Relaxed structures: LaScO3/La0.5Y0.5ScO3 on LaScO3(001)

Each layer is strained to the substrate's lattice, and an alloy is one ordered cell. In a superlattice, the layers' middles were held while the interfaces relaxed.

Bulk La0.5Y0.5ScO3, strained in its (001) plane, started from a⁻a⁻c⁺ tilts (La0.5Y0.5ScO3), relaxed in r2SCAN:
{"group": "P2_1/m", "cell": {"a": 5.733, "b": 7.923, "c": 5.733, "beta": 90.0}, "sites": [["La", "2e", 0.4926, 0.25, 0.0472], ["O", "2e", 0.1005, 0.75, 0.0595], ["O", "2e", 0.3739, 0.75, 0.531], ["O", "4f", 0.1944, 0.0635, 0.3077], ["O", "4f", 0.2994, 0.053, 0.8001], ["Sc", "2a", 0, 0, 0], ["Sc", "2d", 0.5, 0, 0.5], ["Y", "2e", 0.0123, 0.25, 0.5509]]}

Bulk La0.5Y0.5ScO3, strained in its (001) plane, started from a⁻a⁻c⁻ tilts (La0.5Y0.5ScO3), relaxed in r2SCAN:
{"group": "P2/c", "cell": {"a": 5.733, "b": 5.733, "c": 7.956, "beta": 90.52}, "sites": [["La", "2f", 0.5, 0.4944, 0.25], ["O", "2e", 0, 0.3924, 0.25], ["O", "2f", 0.5, 0.0846, 0.25], ["O", "4g", 0.1871, 0.188, 0.5503], ["O", "4g", 0.3056, 0.3072, 0.9612], ["Sc", "2c", 0, 0.5, 0], ["Sc", "2d", 0.5, 0, 0], ["Y", "2e", 0, 0.0079, 0.25]]}

A superlattice of the two layers (18 La, 72 O, 24 Sc and 6 Y atoms), relaxed in r2SCAN:
120
Lattice="5.733 0 0 0 5.733 0 0 0 48.1056" pbc="T T T"
Sc 2.87 2.853 0.01
Sc 0.027 5.724 0.006
O 4.098 1.199 0.446
O 4.635 3.975 0.479
O 0.592 0.328 1.993
Y 5.643 2.56 1.997
O 2.135 3.05 1.98
La 2.917 5.476 1.957
O 4.603 3.978 3.447
O 4.02 1.154 3.532
Sc 2.857 2.873 3.958
Sc 0 5.73 3.962
O 1.709 4.584 4.391
O 1.105 1.767 4.463
La 2.824 0.272 5.94
O 3.587 2.688 5.94
Y 0.07 3.158 5.948
O 5.152 5.391 5.943
O 1.114 1.764 7.42
O 1.716 4.587 7.504
Sc 0 0 7.923
Sc 2.866 2.866 7.923
O 4.017 1.146 8.343
O 4.619 3.969 8.426
O 0.576 0.341 9.904
Y 5.662 2.575 9.904
O 2.144 3.044 9.904
La 2.909 5.462 9.904
O 4.619 3.969 11.382
O 4.017 1.146 11.465
Sc 0 0 11.885
Sc 2.866 2.866 11.885
O 1.716 4.587 12.304
O 1.114 1.764 12.388
La 2.824 0.271 13.866
O 3.589 2.689 13.866
Y 0.071 3.158 13.866
O 5.157 5.392 13.866
O 1.113 1.765 15.347
O 1.716 4.587 15.429
Sc 0.001 0.001 15.851
Sc 2.866 2.867 15.852
O 4.017 1.146 16.271
O 4.618 3.97 16.355
O 0.58 0.343 17.835
Y 5.663 2.577 17.83
O 2.147 3.046 17.839
La 2.912 5.462 17.839
O 4.628 3.968 19.316
O 4.025 1.15 19.39
Sc 0.001 0.004 19.821
Sc 2.878 2.86 19.826
O 1.132 1.755 20.339
O 1.714 4.579 20.254
La 2.817 0.257 21.83
O 3.599 2.684 21.808
Y 0.093 3.172 21.792
O 5.143 5.406 21.795
O 1.1 1.759 23.312
O 1.636 4.535 23.344
Sc 5.708 0.009 23.787
Sc 2.865 2.879 23.784
O 3.986 1.144 24.212
O 4.519 4.058 24.265
O 0.558 0.19 25.81
La 5.677 2.647 25.809
O 2.297 3.034 25.82
La 2.921 5.494 25.85
O 4.051 1.175 27.435
O 4.555 4.04 27.433
Sc 0.002 0.004 27.85
Sc 2.868 2.862 27.852
O 1.187 1.688 28.283
O 1.69 4.561 28.268
La 2.812 0.228 29.883
O 3.429 2.691 29.881
La 0.055 3.095 29.879
O 5.173 5.557 29.88
O 1.182 1.691 31.487
O 1.684 4.558 31.487
Sc 0 0 31.911
Sc 2.866 2.866 31.911
O 4.049 1.175 32.334
O 4.551 4.042 32.334
O 0.564 0.175 33.935
La 5.678 2.637 33.935
O 2.303 3.042 33.935
La 2.922 5.503 33.935
O 4.049 1.175 35.536
O 4.551 4.042 35.536
Sc 0 0 35.959
Sc 2.866 2.866 35.959
O 1.182 1.691 36.383
O 1.684 4.558 36.383
La 2.811 0.23 37.984
O 3.43 2.691 37.984
La 0.055 3.096 37.984
O 5.169 5.558 37.984
O 1.182 1.691 39.585
O 1.686 4.559 39.586
Sc 5.732 0 40.008
Sc 2.868 2.867 40.008
O 4.048 1.175 40.432
O 4.553 4.041 40.431
O 0.56 0.176 42.033
La 5.68 2.637 42.035
O 2.305 3.042 42.032
La 2.92 5.504 42.03
O 4.043 1.172 43.643
O 4.547 4.045 43.629
Sc 2.867 2.871 44.057
Sc 5.732 5.73 44.058
O 1.179 1.694 44.473
O 1.683 4.559 44.471
La 2.815 0.24 46.053
O 3.437 2.701 46.083
La 0.056 3.087 46.095
O 5.176 5.544 46.093
O 1.216 1.677 47.636
O 1.748 4.591 47.689
